Relaxed structures from a DFT study of gaseous ZnCl(OPh); name: chloro(phenoxo)zinc

They can include metastable forms and fragments. An ion may have rearranged or come apart. Learned potentials proposed many of the starting structures.

The neutral form of ZnCl(OPh) (6 C, 1 Cl, 5 H, 1 O and 1 Zn atoms, singlet), relaxed in ωB97X-D3(BJ):
14
pbc="F F F"
Zn 0.589 1.658 2.807
Cl 0.813 1.601 4.874
C 0.024 1.008 -1.149
C -0.248 -0.049 -2.015
C -0.395 -1.353 -1.532
C -0.268 -1.59 -0.164
C 0.004 -0.536 0.711
C 0.153 0.773 0.229
O 0.418 1.827 1.041
H 0.141 2.03 -1.518
H -0.345 0.15 -3.086
H -0.608 -2.177 -2.218
H -0.38 -2.603 0.234
H 0.102 -0.737 1.787

The cation of ZnCl(OPh) (6 C, 1 Cl, 5 H, 1 O and 1 Zn atoms, charge +1, doublet), relaxed in ωB97X-D3(BJ):
14
pbc="F F F"
Zn 0.625 1.808 2.877
Cl 0.877 1.936 4.908
C 0.033 0.997 -1.154
C -0.234 -0.019 -2.037
C -0.398 -1.343 -1.563
C -0.292 -1.647 -0.176
C -0.026 -0.65 0.725
C 0.146 0.705 0.259
O 0.397 1.683 1.053
H 0.168 2.033 -1.473
H -0.321 0.188 -3.106
H -0.612 -2.149 -2.271
H -0.424 -2.677 0.162
H 0.06 -0.864 1.796

The anion of ZnCl(OPh) (6 C, 1 Cl, 5 H, 1 O and 1 Zn atoms, charge -1, doublet), relaxed in ωB97X-D3(BJ):
14
pbc="F F F"
Zn 2.152 -2.63 1.441
Cl 3.371 -2.755 -0.487
C 0.595 -0.314 -0.566
C -0.02 0.62 -1.4
C -1.086 1.41 -0.952
C -1.528 1.24 0.366
C -0.924 0.311 1.211
C 0.158 -0.495 0.77
O 0.698 -1.363 1.603
H 1.429 -0.921 -0.93
H 0.346 0.733 -2.427
H -1.561 2.14 -1.614
H -2.361 1.845 0.744
H -1.269 0.178 2.241

The neutral form of Zn(OPh) (6 C, 5 H, 1 O and 1 Zn atoms, doublet), relaxed in ωB97X-D3(BJ):
13
pbc="F F F"
Zn 1.439 -3.47 0.632
C 1.063 -0.397 -0.254
C 0.972 0.933 -0.667
C -0.208 1.653 -0.479
C -1.297 1.022 0.13
C -1.214 -0.305 0.546
C -0.028 -1.037 0.359
O 0.01 -2.319 0.777
H 1.997 -0.952 -0.408
H 1.836 1.408 -1.141
H -0.279 2.695 -0.803
H -2.23 1.573 0.284
H -2.062 -0.803 1.023

The cation of Zn(OPh) (6 C, 5 H, 1 O and 1 Zn atoms, charge +1, triplet), relaxed in ωB97X-D3(BJ):
13
pbc="F F F"
Zn -2.554 -2.243 -2.126
C -0.306 1.133 -0.731
C 0.629 1.546 0.186
C 1.17 0.622 1.111
C 0.76 -0.739 1.111
C -0.172 -1.177 0.206
C -0.738 -0.249 -0.749
O -1.608 -0.6 -1.615
H -0.749 1.813 -1.463
H 0.959 2.588 0.207
H 1.914 0.957 1.838
H 1.193 -1.432 1.836
H -0.499 -2.22 0.189

The anion of Zn(OPh) (6 C, 5 H, 1 O and 1 Zn atoms, charge -1, singlet), relaxed in ωB97X-D3(BJ):
13
pbc="F F F"
Zn 1.558 -3.733 0.716
C 1.054 -0.379 -0.264
C 0.959 0.95 -0.67
C -0.217 1.689 -0.484
C -1.306 1.049 0.126
C -1.227 -0.279 0.537
C -0.04 -1.054 0.36
O 0.017 -2.292 0.748
H 1.981 -0.94 -0.419
H 1.828 1.423 -1.144
H -0.284 2.733 -0.805
H -2.24 1.603 0.285
H -2.082 -0.77 1.013
